Relaxed crystal structures

CaSi2 (P-3m1), relaxed in vdW-DF-cx:
{"group": "P-3m1", "cell": {"a": 3.881, "c": 4.827}, "sites": [["Ca", "1a", 0, 0, 0], ["Si", "2d", "1/3", "2/3", 0.4122]]}

BaSi2 (P-3m1), relaxed in vdW-DF-cx:
{"group": "P-3m1", "cell": {"a": 4.047, "c": 5.256}, "sites": [["Ba", "1a", 0, 0, 0], ["Si", "2d", "1/3", "2/3", 0.436]]}

LaHg2 (P6/mmm), relaxed in vdW-DF-cx:
{"group": "P6/mmm", "cell": {"a": 5.024, "c": 3.46}, "sites": [["La", "1a", 0, 0, 0], ["Hg", "2d", "1/3", "2/3", 0.5]]}

SrGe2 (P-3m1), relaxed in vdW-DF-cx:
{"group": "P-3m1", "cell": {"a": 4.12, "c": 5.072}, "sites": [["Sr", "1a", 0, 0, 0], ["Ge", "2d", "1/3", "2/3", 0.4025]]}
